Relaxed structures from a DFT study of these cases:
- a 2-atom Ta cluster on bare α-Al2O3(0001)
- a single Ta adatom on bare α-Al2O3(0001)
- a 3-atom Ta cluster on bare α-Al2O3(0001)
- a 4-atom Ta cluster on bare α-Al2O3(0001)
- a 5-atom Ta cluster on bare α-Al2O3(0001)
- a 6-atom Ta cluster on bare α-Al2O3(0001)

They can include metastable forms and reference structures, such as a clean host or a free molecule. Learned potentials proposed many of the starting structures, and made any amorphous part.

A slab (Al56O84Ta6), relaxed in r2SCAN+rVV10 with the first 35 atoms held:
146
Lattice="12.5758 0 0 -6.2879 10.891 0 0 0 25.3" pbc="T T F"
Al 0.001 0 2
Al 8.085 1.556 2
Al 3.594 3.112 2
Al -0.897 4.668 2
Al 7.187 6.224 2
Al 2.696 7.78 2
Al -1.796 9.336 2
O 11.002 0.59 2.137
O 1.299 1.069 2.137
O 3.871 1.453 2.137
O 6.511 2.146 2.137
O 9.383 2.625 2.137
O -0.621 3.009 2.137
O 2.019 3.702 2.137
O 4.892 4.181 2.137
O 7.464 4.565 2.137
O -2.472 5.258 2.137
O 0.401 5.737 2.137
O 2.972 6.121 2.137
O 5.612 6.814 2.137
O -4.091 7.293 2.137
O -1.519 7.677 2.137
O 1.121 8.369 2.137
O 3.994 8.848 2.137
O 6.565 9.233 2.137
O -3.37 9.925 2.137
O -0.498 10.404 2.137
O 2.074 10.789 2.137
Al 5.39 1.038 3.002
Al 0.899 2.593 3.002
Al 8.984 4.149 3.002
Al 4.492 5.705 3.002
Al 0.001 7.261 3.002
Al -4.49 8.817 3.002
Al 3.594 10.373 3.002
Al 2.698 0.519 3.278
Al 10.777 2.075 3.277
Al 6.289 3.631 3.287
Al 1.799 5.188 3.284
Al -2.697 6.745 3.286
Al 5.391 8.295 3.282
Al 0.9 9.853 3.288
O 4.287 0.064 4.285
O 6.79 0.556 4.29
O 9.587 0.936 4.282
O -0.22 1.626 4.257
O 2.308 2.123 4.276
O 5.106 2.489 4.288
O 7.87 3.17 4.286
O 10.379 3.68 4.281
O 0.616 4.053 4.279
O 3.381 4.732 4.281
O 5.896 5.224 4.285
O 8.695 5.595 4.282
O -1.119 6.29 4.289
O 1.401 6.788 4.288
O 4.204 7.151 4.28
O 6.972 7.835 4.276
O -3.086 8.336 4.279
O -0.287 8.719 4.296
O 2.476 9.396 4.29
O 4.986 9.891 4.258
O -4.77 10.265 4.258
Al 6.289 10.884 5.102
Al 8.079 1.549 5.178
Al 3.598 3.123 5.176
Al -0.897 4.678 5.17
Al 7.189 6.223 5.182
Al 2.701 7.773 5.186
Al -1.799 9.333 5.183
Al 5.403 1.037 5.588
Al 0.906 2.615 5.588
Al 8.974 4.162 5.577
Al 4.495 5.7 5.588
Al 0.002 7.271 5.599
Al -4.491 8.797 5.606
Al 3.58 10.351 5.606
O 11.179 0.481 6.417
O 1.103 0.968 6.39
O -0.63 3.243 6.421
O 6.552 9.448 6.415
O -3.169 9.824 6.432
O 8.377 0.124 6.496
O 3.877 1.653 6.48
O 6.692 2.028 6.49
O 9.206 2.533 6.482
O 2.212 3.578 6.478
O 4.705 4.08 6.488
O 7.48 4.759 6.492
O -2.318 5.119 6.533
O 0.211 5.648 6.478
O 2.992 6.32 6.496
O 5.787 6.692 6.481
O 8.3 7.171 6.456
O -1.509 7.89 6.498
O 1.297 8.266 6.499
O 3.821 8.733 6.468
O -0.696 10.344 6.549
Al 2.671 0.515 7.3
Al 10.801 2.078 7.284
Al 6.289 3.622 7.482
Al 1.798 5.179 7.483
Al -2.718 6.768 7.507
Al 5.418 8.295 7.453
Al 0.921 9.855 7.518
Al 6.281 10.886 7.629
Al 8.114 1.529 7.777
Al 3.56 3.09 7.775
Al -0.877 4.662 7.763
Al 7.194 6.247 7.771
Al 2.716 7.806 7.775
Al -1.84 9.33 7.793
O -4.733 10.451 8.436
O -0.381 1.6 8.453
O 2.395 1.939 8.641
O 5.096 2.666 8.617
O 7.714 3.062 8.625
O 0.64 4.232 8.579
O 3.192 4.616 8.645
O 6.07 5.11 8.621
O 8.705 5.812 8.646
O -1.298 6.185 8.634
O 1.581 6.684 8.625
O 4.236 7.369 8.639
O 6.812 7.784 8.597
O -2.986 8.248 8.614
O -0.293 8.927 8.648
O 2.343 9.337 8.632
O 5.204 9.791 8.606
O 6.985 0.451 8.665
O 9.69 1.116 8.665
O -1.993 3.491 8.68
Al 8.998 4.157 8.727
O -2.269 10.876 8.718
Al 5.393 1.011 8.782
Al 4.491 5.698 8.751
Al -0.001 7.263 8.78
Al 0.879 2.666 9.246
Al -4.517 8.812 9.235
Al 3.62 10.316 9.246
Ta 11.134 1.633 10.308
Ta 2.053 0.41 10.372
Ta 5.947 10.184 10.878
Ta 0.649 2.095 12.004
Ta 11.411 0.703 12.925
Ta -5.016 10.65 12.893

A slab (Al56O84Ta6, net moment 4 μB), relaxed in r2SCAN+rVV10 with the first 35 atoms held:
146
Lattice="12.5758 0 0 -6.2879 10.891 0 0 0 25.3" pbc="T T F"
Al 0.001 0 2
Al 8.085 1.556 2
Al 3.594 3.112 2
Al -0.897 4.668 2
Al 7.187 6.224 2
Al 2.696 7.78 2
Al -1.796 9.336 2
O 11.002 0.59 2.137
O 1.299 1.069 2.137
O 3.871 1.453 2.137
O 6.511 2.146 2.137
O 9.383 2.625 2.137
O -0.621 3.009 2.137
O 2.019 3.702 2.137
O 4.892 4.181 2.137
O 7.464 4.565 2.137
O -2.472 5.258 2.137
O 0.401 5.737 2.137
O 2.972 6.121 2.137
O 5.612 6.814 2.137
O -4.091 7.293 2.137
O -1.519 7.677 2.137
O 1.121 8.369 2.137
O 3.994 8.848 2.137
O 6.565 9.233 2.137
O -3.37 9.925 2.137
O -0.498 10.404 2.137
O 2.074 10.789 2.137
Al 5.39 1.038 3.002
Al 0.899 2.593 3.002
Al 8.984 4.149 3.002
Al 4.492 5.705 3.002
Al 0.001 7.261 3.002
Al -4.49 8.817 3.002
Al 3.594 10.373 3.002
Al 2.695 0.52 3.286
Al 10.777 2.072 3.281
Al 6.291 3.626 3.286
Al 1.794 5.189 3.279
Al -2.692 6.738 3.278
Al 5.387 8.304 3.284
Al 0.904 9.856 3.288
O 4.257 0.056 4.313
O 6.774 0.562 4.288
O 9.591 0.926 4.275
O -0.211 1.62 4.271
O 2.299 2.107 4.277
O 5.093 2.503 4.308
O 7.86 3.175 4.279
O 10.381 3.672 4.259
O 0.622 4.049 4.261
O 3.392 4.722 4.283
O 5.889 5.225 4.286
O 8.691 5.611 4.281
O -1.113 6.297 4.261
O 1.42 6.788 4.293
O 4.205 7.152 4.274
O 6.965 7.826 4.294
O -3.093 8.355 4.288
O -0.273 8.717 4.284
O 2.483 9.403 4.278
O 5.011 9.888 4.286
O -4.78 10.26 4.287
Al -0.896 4.672 5.127
Al 0.002 0.014 5.186
Al 8.078 1.545 5.18
Al 3.568 3.095 5.188
Al 7.183 6.198 5.2
Al 2.71 7.809 5.193
Al -1.768 9.328 5.188
Al 4.495 5.71 5.509
Al -4.51 8.818 5.519
Al 5.386 1.044 5.625
Al 0.904 2.582 5.606
Al 8.97 4.138 5.602
Al 0.026 7.284 5.612
Al 3.585 10.365 5.626
O 11.202 0.485 6.44
O 9.203 2.502 6.419
O -0.61 3.24 6.421
O 2.214 3.607 6.432
O -2.278 5.134 6.419
O 0.2 5.638 6.422
O -1.524 7.9 6.434
O 8.362 0.115 6.492
O 1.096 0.969 6.469
O 3.867 1.687 6.502
O 6.681 2.051 6.497
O 7.485 4.805 6.472
O 3.02 6.297 6.492
O 5.728 6.662 6.528
O 8.305 7.224 6.483
O 1.334 8.255 6.491
O 3.812 8.738 6.461
O 6.617 9.409 6.528
O -0.71 10.298 6.5
O 4.693 4.202 6.617
O -3.303 9.737 6.63
Al 10.784 2.084 7.289
Al 1.762 5.192 7.305
Al -2.658 6.712 7.303
Al 0.93 9.841 7.547
Al 2.648 0.575 7.565
Al 6.357 3.627 7.564
Al 5.361 8.325 7.552
Al -0.899 4.656 7.715
Al -0.027 0.056 7.802
Al 8.115 1.571 7.775
Al 3.548 3.104 7.822
Al 7.229 6.197 7.825
Al 2.682 7.821 7.813
Al -1.737 9.304 7.823
Al 4.535 5.681 8.183
Al -4.475 8.886 8.218
O 10.551 3.497 8.54
O 0.671 4.275 8.543
O -1.324 6.218 8.541
O 6.977 0.464 8.649
O 9.678 1.145 8.614
O -0.413 1.635 8.611
O 2.385 2.05 8.629
O 5.103 2.693 8.648
O 7.776 3.115 8.606
O 6.092 5.114 8.642
O 8.808 5.764 8.602
O 1.517 6.634 8.6
O 4.205 7.321 8.599
O 6.842 7.77 8.574
O -0.229 8.835 8.621
O 5.122 9.828 8.601
O -4.8 10.513 8.642
O -2.185 10.855 8.644
O 3.149 4.696 8.652
O -2.928 8.158 8.653
O 2.347 9.345 8.672
Al 5.397 1.04 8.847
Al 3.616 10.389 9.232
Al 0.906 2.634 9.384
Al 9.013 4.113 9.359
Al -0.021 7.246 9.365
Ta 10.869 2.236 10.29
Ta 1.58 5.165 10.286
Ta -2.574 6.55 10.3
Ta 0.119 3.499 11.819
Ta -2.417 4.353 11.79
Ta -0.403 6.099 11.808

A slab (Al56O84Ta6, net moment 2 μB), relaxed in r2SCAN+rVV10 with the first 35 atoms held:
146
Lattice="12.5758 0 0 -6.2879 10.891 0 0 0 25.3" pbc="T T F"
Al 0.001 0 2
Al 8.085 1.556 2
Al 3.594 3.112 2
Al -0.897 4.668 2
Al 7.187 6.224 2
Al 2.696 7.78 2
Al -1.796 9.336 2
O 11.002 0.59 2.137
O 1.299 1.069 2.137
O 3.871 1.453 2.137
O 6.511 2.146 2.137
O 9.383 2.625 2.137
O -0.621 3.009 2.137
O 2.019 3.702 2.137
O 4.892 4.181 2.137
O 7.464 4.565 2.137
O -2.472 5.258 2.137
O 0.401 5.737 2.137
O 2.972 6.121 2.137
O 5.612 6.814 2.137
O -4.091 7.293 2.137
O -1.519 7.677 2.137
O 1.121 8.369 2.137
O 3.994 8.848 2.137
O 6.565 9.233 2.137
O -3.37 9.925 2.137
O -0.498 10.404 2.137
O 2.074 10.789 2.137
Al 5.39 1.038 3.002
Al 0.899 2.593 3.002
Al 8.984 4.149 3.002
Al 4.492 5.705 3.002
Al 0.001 7.261 3.002
Al -4.49 8.817 3.002
Al 3.594 10.373 3.002
Al 2.696 0.513 3.283
Al 10.784 2.073 3.288
Al 6.287 3.632 3.277
Al 1.794 5.191 3.275
Al -2.689 6.747 3.287
Al 5.392 8.302 3.284
Al 0.894 9.85 3.285
O 4.277 0.053 4.288
O 6.786 0.548 4.28
O 9.591 0.962 4.315
O -0.218 1.615 4.292
O 2.295 2.106 4.258
O 5.113 2.483 4.261
O 7.883 3.169 4.298
O 10.38 3.668 4.296
O 0.608 4.039 4.27
O 3.38 4.735 4.253
O 5.908 5.233 4.282
O 8.692 5.599 4.288
O -1.123 6.277 4.284
O 1.398 6.792 4.27
O 4.215 7.168 4.275
O 6.97 7.849 4.28
O -3.094 8.338 4.279
O -0.288 8.707 4.281
O 2.481 9.419 4.281
O 4.995 9.912 4.291
O -4.777 10.265 4.283
Al 3.594 3.103 5.095
Al 8.051 1.533 5.181
Al -0.886 4.66 5.177
Al 7.19 6.253 5.184
Al 2.691 7.802 5.159
Al -1.797 9.319 5.195
Al -6.276 10.886 5.195
Al 8.996 4.164 5.542
Al 5.379 0.998 5.615
Al 0.884 2.568 5.606
Al 4.503 5.729 5.585
Al -0.01 7.281 5.614
Al -4.483 8.817 5.594
Al 3.604 10.395 5.607
O 3.858 1.667 6.434
O 6.704 2.029 6.44
O 2.201 3.591 6.401
O 4.7 4.074 6.394
O 0.217 5.623 6.436
O 2.968 6.358 6.396
O 8.383 0.14 6.502
O 11.184 0.505 6.517
O 1.132 0.957 6.478
O -0.596 3.235 6.492
O 7.481 4.746 6.498
O -2.318 5.131 6.51
O 5.813 6.679 6.482
O 8.295 7.198 6.487
O -1.528 7.885 6.468
O 1.311 8.255 6.486
O 3.818 8.772 6.473
O 6.586 9.436 6.5
O -3.194 9.806 6.492
O -0.673 10.273 6.481
O 9.181 2.671 6.664
Al 1.812 5.205 7.242
Al 6.254 3.611 7.302
Al 2.731 0.5 7.464
Al -2.672 6.747 7.514
Al 5.39 8.291 7.484
Al 0.876 9.826 7.527
Al 10.845 2.089 7.567
Al 3.57 3.122 7.615
Al 2.704 7.771 7.741
Al 0.034 0.031 7.789
Al 8.039 1.528 7.819
Al -0.854 4.679 7.782
Al 7.161 6.207 7.792
Al -1.753 9.318 7.799
Al 9.007 4.075 8.343
O 3.192 4.711 8.442
O 5.124 2.669 8.471
O 6.907 0.436 8.634
O 2.496 2.026 8.624
O 0.719 4.241 8.631
O 8.699 5.747 8.582
O -1.234 6.215 8.593
O 1.586 6.598 8.62
O 4.229 7.338 8.554
O -2.911 8.221 8.647
O 2.309 9.289 8.633
O 5.188 9.795 8.636
O -4.735 10.481 8.648
O -2.155 10.882 8.615
O 9.599 1.144 8.662
O -0.323 1.558 8.669
O 7.59 3.103 8.704
O -1.962 3.576 8.663
O 5.971 5.047 8.655
O 6.785 7.727 8.656
O -0.249 8.838 8.66
Al -4.489 8.809 8.756
Al 3.604 10.369 8.781
Al 5.388 1.015 9.234
Al 0.025 7.219 9.218
Al 0.915 2.591 9.276
Al 4.437 5.776 9.252
Ta 1.987 5.03 10.238
Ta 5.775 3.563 10.339
Ta 3.315 2.486 10.7
Ta 4.144 5.12 11.944
Ta 2.154 3.639 12.597
Ta 4.784 2.77 12.777

A slab (Al56O84Ta6, net moment 2 μB), relaxed in r2SCAN+rVV10 with the first 35 atoms held:
146
Lattice="12.5758 0 0 -6.2879 10.891 0 0 0 25.3" pbc="T T F"
Al 0.001 0 2
Al 8.085 1.556 2
Al 3.594 3.112 2
Al -0.897 4.668 2
Al 7.187 6.224 2
Al 2.696 7.78 2
Al -1.796 9.336 2
O 11.002 0.59 2.137
O 1.299 1.069 2.137
O 3.871 1.453 2.137
O 6.511 2.146 2.137
O 9.383 2.625 2.137
O -0.621 3.009 2.137
O 2.019 3.702 2.137
O 4.892 4.181 2.137
O 7.464 4.565 2.137
O -2.472 5.258 2.137
O 0.401 5.737 2.137
O 2.972 6.121 2.137
O 5.612 6.814 2.137
O -4.091 7.293 2.137
O -1.519 7.677 2.137
O 1.121 8.369 2.137
O 3.994 8.848 2.137
O 6.565 9.233 2.137
O -3.37 9.925 2.137
O -0.498 10.404 2.137
O 2.074 10.789 2.137
Al 5.39 1.038 3.002
Al 0.899 2.593 3.002
Al 8.984 4.149 3.002
Al 4.492 5.705 3.002
Al 0.001 7.261 3.002
Al -4.49 8.817 3.002
Al 3.594 10.373 3.002
Al 2.695 0.518 3.29
Al 10.785 2.075 3.277
Al 6.286 3.628 3.276
Al 1.794 5.187 3.287
Al -2.689 6.744 3.283
Al 5.389 8.303 3.286
Al 0.898 9.851 3.282
O 4.27 0.063 4.296
O 6.779 0.557 4.258
O 9.598 0.93 4.258
O -0.209 1.619 4.279
O 2.298 2.108 4.287
O 5.089 2.499 4.293
O 7.862 3.183 4.255
O 10.388 3.679 4.271
O 0.618 4.047 4.278
O 3.384 4.728 4.282
O 5.891 5.242 4.286
O 8.707 5.607 4.275
O -1.105 6.289 4.278
O 1.416 6.781 4.296
O 4.204 7.152 4.289
O 6.955 7.833 4.303
O -3.094 8.34 4.292
O -0.286 8.707 4.283
O 2.479 9.395 4.278
O 4.998 9.891 4.278
O -4.78 10.262 4.289
Al 8.079 1.55 5.095
Al 0.002 0 5.178
Al 3.569 3.103 5.191
Al -0.887 4.675 5.168
Al 7.212 6.22 5.172
Al 2.7 7.793 5.2
Al -1.792 9.326 5.193
Al 4.477 5.711 5.522
Al 5.363 1.021 5.613
Al 0.912 2.59 5.615
Al 9.001 4.169 5.589
Al 0.007 7.254 5.596
Al -4.495 8.828 5.608
Al 3.592 10.357 5.605
O 8.35 0.12 6.426
O 11.192 0.49 6.43
O 6.685 2.041 6.41
O 9.189 2.518 6.39
O -0.628 3.223 6.443
O 7.46 4.798 6.416
O 1.097 0.975 6.509
O 3.876 1.694 6.515
O 2.209 3.59 6.467
O 4.719 4.128 6.506
O -2.276 5.139 6.471
O 0.223 5.633 6.486
O 3.029 6.295 6.532
O 8.276 7.194 6.479
O -1.503 7.877 6.494
O 1.307 8.251 6.487
O 3.804 8.74 6.462
O 6.565 9.436 6.5
O -3.2 9.826 6.508
O -0.677 10.294 6.47
O 5.698 6.626 6.618
Al 10.771 2.079 7.269
Al 6.316 3.63 7.29
Al 2.688 0.545 7.539
Al 1.786 5.155 7.518
Al -2.686 6.73 7.487
Al 5.361 8.348 7.545
Al 0.918 9.856 7.456
Al 8.077 1.559 7.617
Al 12.549 0.022 7.777
Al 3.567 3.087 7.812
Al -0.911 4.644 7.759
Al 7.226 6.208 7.797
Al 2.699 7.823 7.812
Al -1.785 9.379 7.783
Al 4.519 5.739 8.259
O 9.629 1.135 8.494
O 7.704 3.143 8.454
O 4.129 0.022 8.645
O 6.971 0.472 8.587
O 10.481 3.496 8.608
O 0.602 4.202 8.612
O 3.233 4.646 8.601
O 8.745 5.771 8.583
O -1.296 6.166 8.642
O 1.564 6.678 8.623
O 4.215 7.38 8.642
O 6.799 7.744 8.639
O -2.911 8.241 8.628
O -0.26 8.932 8.637
O 2.323 9.374 8.617
O 5.122 9.831 8.623
O -0.477 1.575 8.661
O 2.414 2.029 8.683
O 5.176 2.684 8.667
O 6.084 5.035 8.668
O -4.791 10.492 8.658
Al -0.011 7.26 8.777
Al -4.49 8.829 8.788
Al 0.859 2.6 9.176
Al 5.4 1.014 9.267
Al 8.965 4.204 9.272
Al 3.603 10.36 9.27
Ta 10.416 2.03 10.277
Ta 6.589 3.332 10.294
Ta 7.811 0.891 10.695
Ta 8.824 3.509 11.945
Ta 9.454 1.111 12.655
Ta 6.871 1.982 12.691

A slab (Al56O84Ta6, net moment 2 μB), relaxed in PBEsol with the first 35 atoms held:
146
Lattice="12.5758 0 0 -6.2879 10.891 0 0 0 25.3" pbc="T T F"
Al 0.001 0 2
Al 8.085 1.556 2
Al 3.594 3.112 2
Al -0.897 4.668 2
Al 7.187 6.224 2
Al 2.696 7.78 2
Al -1.796 9.336 2
O 11.002 0.59 2.137
O 1.299 1.069 2.137
O 3.871 1.453 2.137
O 6.511 2.146 2.137
O 9.383 2.625 2.137
O -0.621 3.009 2.137
O 2.019 3.702 2.137
O 4.892 4.181 2.137
O 7.464 4.565 2.137
O -2.472 5.258 2.137
O 0.401 5.737 2.137
O 2.972 6.121 2.137
O 5.612 6.814 2.137
O -4.091 7.293 2.137
O -1.519 7.677 2.137
O 1.121 8.369 2.137
O 3.994 8.848 2.137
O 6.565 9.233 2.137
O -3.37 9.925 2.137
O -0.498 10.404 2.137
O 2.074 10.789 2.137
Al 5.39 1.038 3.002
Al 0.899 2.593 3.002
Al 8.984 4.149 3.002
Al 4.492 5.705 3.002
Al 0.001 7.261 3.002
Al -4.49 8.817 3.002
Al 3.594 10.373 3.002
Al 2.695 0.52 3.297
Al 10.777 2.072 3.293
Al 6.291 3.625 3.297
Al 1.795 5.189 3.292
Al -2.692 6.738 3.291
Al 5.387 8.305 3.296
Al 0.904 9.855 3.301
O 4.256 0.058 4.323
O 6.772 0.56 4.296
O 9.593 0.925 4.283
O -0.211 1.622 4.279
O 2.299 2.106 4.288
O 5.095 2.503 4.317
O 7.858 3.177 4.287
O 10.38 3.67 4.267
O 0.625 4.049 4.271
O 3.39 4.724 4.291
O 5.888 5.223 4.294
O 8.692 5.612 4.292
O -1.112 6.3 4.271
O 1.421 6.787 4.304
O 4.206 7.153 4.283
O 6.963 7.827 4.303
O -3.094 8.352 4.297
O -0.271 8.718 4.296
O 2.481 9.405 4.288
O 5.01 9.886 4.295
O -4.778 10.261 4.295
Al -0.895 4.672 5.139
Al 0.002 0.014 5.198
Al 8.079 1.543 5.191
Al 3.571 3.096 5.202
Al 7.18 6.199 5.215
Al 2.711 7.81 5.21
Al -1.771 9.329 5.203
Al 4.495 5.71 5.52
Al -4.51 8.818 5.532
Al 5.387 1.042 5.636
Al 0.906 2.581 5.62
Al 8.969 4.138 5.614
Al 0.027 7.285 5.627
Al 3.585 10.364 5.643
O 9.2 2.501 6.431
O -0.608 3.241 6.438
O -2.278 5.133 6.436
O 0.199 5.638 6.444
O 8.361 0.116 6.508
O 11.205 0.484 6.455
O 1.097 0.966 6.488
O 3.868 1.682 6.522
O 6.677 2.051 6.518
O 2.215 3.607 6.454
O 7.484 4.806 6.493
O 3.024 6.296 6.517
O 5.725 6.662 6.549
O 8.302 7.224 6.505
O -1.524 7.9 6.453
O 1.337 8.253 6.516
O 3.814 8.736 6.481
O 6.616 9.406 6.548
O -0.706 10.3 6.522
O 4.692 4.198 6.632
O -3.3 9.736 6.645
Al 10.783 2.082 7.306
Al 1.763 5.195 7.333
Al -2.661 6.712 7.325
Al 2.648 0.571 7.588
Al 6.355 3.629 7.588
Al 5.358 8.329 7.583
Al 0.939 9.842 7.576
Al -0.901 4.652 7.739
Al -0.029 0.053 7.829
Al 8.12 1.572 7.797
Al 3.544 3.105 7.847
Al 2.684 7.827 7.849
Al -1.734 9.298 7.848
Al 7.229 6.195 7.856
Al 4.533 5.688 8.192
Al -4.478 8.88 8.234
O 9.688 1.158 8.638
O -0.414 1.64 8.643
O 7.769 3.114 8.635
O 10.553 3.487 8.56
O 0.67 4.284 8.581
O 8.816 5.76 8.64
O -1.33 6.215 8.571
O 1.517 6.627 8.645
O 4.206 7.326 8.641
O 6.835 7.766 8.612
O 5.122 9.828 8.638
O 6.99 0.46 8.681
O 2.389 2.044 8.662
O 5.1 2.704 8.681
O 3.147 4.699 8.69
O 6.089 5.111 8.677
O -2.927 8.148 8.689
O -0.222 8.838 8.652
O 2.351 9.352 8.712
O -4.799 10.512 8.677
O -2.195 10.847 8.675
Al 5.398 1.039 8.813
Al 3.621 10.4 9.307
Al 0.912 2.627 9.431
Al 9.021 4.093 9.401
Al -0.022 7.253 9.417
Ta 10.877 2.214 10.308
Ta 1.572 5.151 10.312
Ta -2.546 6.523 10.315
Ta 0.108 3.481 11.82
Ta -2.406 4.354 11.798
Ta -0.375 6.09 11.815

A slab (Al56O84Ta6, net moment 2 μB), relaxed in rev-vdW-DF2 with the first 35 atoms held:
146
Lattice="12.5758 0 0 -6.2879 10.891 0 0 0 25.3" pbc="T T F"
Al 0.001 0 2
Al 8.085 1.556 2
Al 3.594 3.112 2
Al -0.897 4.668 2
Al 7.187 6.224 2
Al 2.696 7.78 2
Al -1.796 9.336 2
O 11.002 0.59 2.137
O 1.299 1.069 2.137
O 3.871 1.453 2.137
O 6.511 2.146 2.137
O 9.383 2.625 2.137
O -0.621 3.009 2.137
O 2.019 3.702 2.137
O 4.892 4.181 2.137
O 7.464 4.565 2.137
O -2.472 5.258 2.137
O 0.401 5.737 2.137
O 2.972 6.121 2.137
O 5.612 6.814 2.137
O -4.091 7.293 2.137
O -1.519 7.677 2.137
O 1.121 8.369 2.137
O 3.994 8.848 2.137
O 6.565 9.233 2.137
O -3.37 9.925 2.137
O -0.498 10.404 2.137
O 2.074 10.789 2.137
Al 5.39 1.038 3.002
Al 0.899 2.593 3.002
Al 8.984 4.149 3.002
Al 4.492 5.705 3.002
Al 0.001 7.261 3.002
Al -4.49 8.817 3.002
Al 3.594 10.373 3.002
Al 2.695 0.519 3.305
Al 10.777 2.071 3.299
Al 6.291 3.625 3.303
Al 1.795 5.19 3.299
Al -2.692 6.739 3.298
Al 5.387 8.304 3.305
Al 0.905 9.856 3.309
O 4.254 0.056 4.333
O 6.772 0.559 4.304
O 9.591 0.927 4.289
O -0.211 1.621 4.287
O 2.299 2.106 4.296
O 5.094 2.504 4.325
O 7.856 3.178 4.292
O 10.383 3.672 4.275
O 0.625 4.051 4.28
O 3.389 4.722 4.302
O 5.89 5.223 4.307
O 8.692 5.613 4.3
O -1.112 6.299 4.28
O 1.422 6.786 4.317
O 4.206 7.152 4.294
O 6.962 7.826 4.317
O -3.093 8.351 4.311
O -0.271 8.717 4.306
O 2.48 9.402 4.299
O 5.01 9.885 4.301
O -4.777 10.261 4.307
Al -0.894 4.674 5.148
Al 0 0.011 5.207
Al 8.075 1.546 5.199
Al 3.572 3.094 5.212
Al 7.182 6.2 5.229
Al 2.713 7.809 5.229
Al -1.77 9.329 5.216
Al 4.496 5.71 5.537
Al 0.907 2.58 5.631
Al 8.968 4.141 5.623
Al 0.03 7.288 5.643
Al -4.511 8.819 5.562
Al 5.388 1.039 5.659
Al 3.582 10.363 5.661
O 9.196 2.507 6.436
O 8.355 0.116 6.522
O 11.204 0.49 6.46
O 1.1 0.969 6.508
O 3.864 1.682 6.539
O 6.678 2.054 6.529
O -0.607 3.24 6.453
O 2.212 3.608 6.474
O 7.486 4.802 6.512
O -2.278 5.136 6.455
O 0.202 5.641 6.466
O 3.026 6.292 6.539
O 8.305 7.215 6.526
O -1.522 7.896 6.477
O 1.337 8.253 6.544
O 3.815 8.734 6.498
O -0.705 10.295 6.541
O 5.723 6.662 6.576
O 6.607 9.41 6.563
O 4.697 4.192 6.65
O -3.297 9.743 6.672
Al 10.769 2.08 7.308
Al 1.765 5.199 7.352
Al -2.659 6.712 7.35
Al 2.647 0.571 7.602
Al 6.357 3.622 7.603
Al 5.354 8.343 7.613
Al 0.951 9.845 7.613
Al 12.531 0.043 7.844
Al 8.123 1.56 7.816
Al -0.901 4.645 7.754
Al 3.552 3.103 7.862
Al 7.235 6.194 7.88
Al 2.691 7.851 7.889
Al -1.729 9.305 7.869
Al 4.542 5.693 8.219
Al -4.471 8.886 8.333
O 9.699 1.155 8.632
O 10.547 3.485 8.573
O 0.669 4.285 8.614
O -1.321 6.205 8.608
O 6.839 7.765 8.646
O 6.982 0.466 8.713
O -0.407 1.645 8.655
O 2.395 2.049 8.694
O 5.099 2.697 8.712
O 7.766 3.102 8.657
O 3.156 4.697 8.715
O 6.095 5.107 8.702
O 8.819 5.753 8.68
O 1.526 6.631 8.685
O 4.208 7.326 8.674
O -2.916 8.15 8.724
O -0.224 8.837 8.687
O 5.105 9.836 8.658
O -4.807 10.525 8.709
O -2.191 10.85 8.712
O 2.365 9.372 8.751
Al 5.397 1.038 8.923
Al 0.908 2.637 9.429
Al 9.023 4.071 9.415
Al -0.018 7.25 9.438
Al 3.634 10.417 9.47
Ta 10.875 2.124 10.306
Ta 1.623 5.149 10.366
Ta -2.533 6.485 10.374
Ta -2.399 4.293 11.842
Ta 0.127 3.444 11.888
Ta -0.337 6.048 11.861
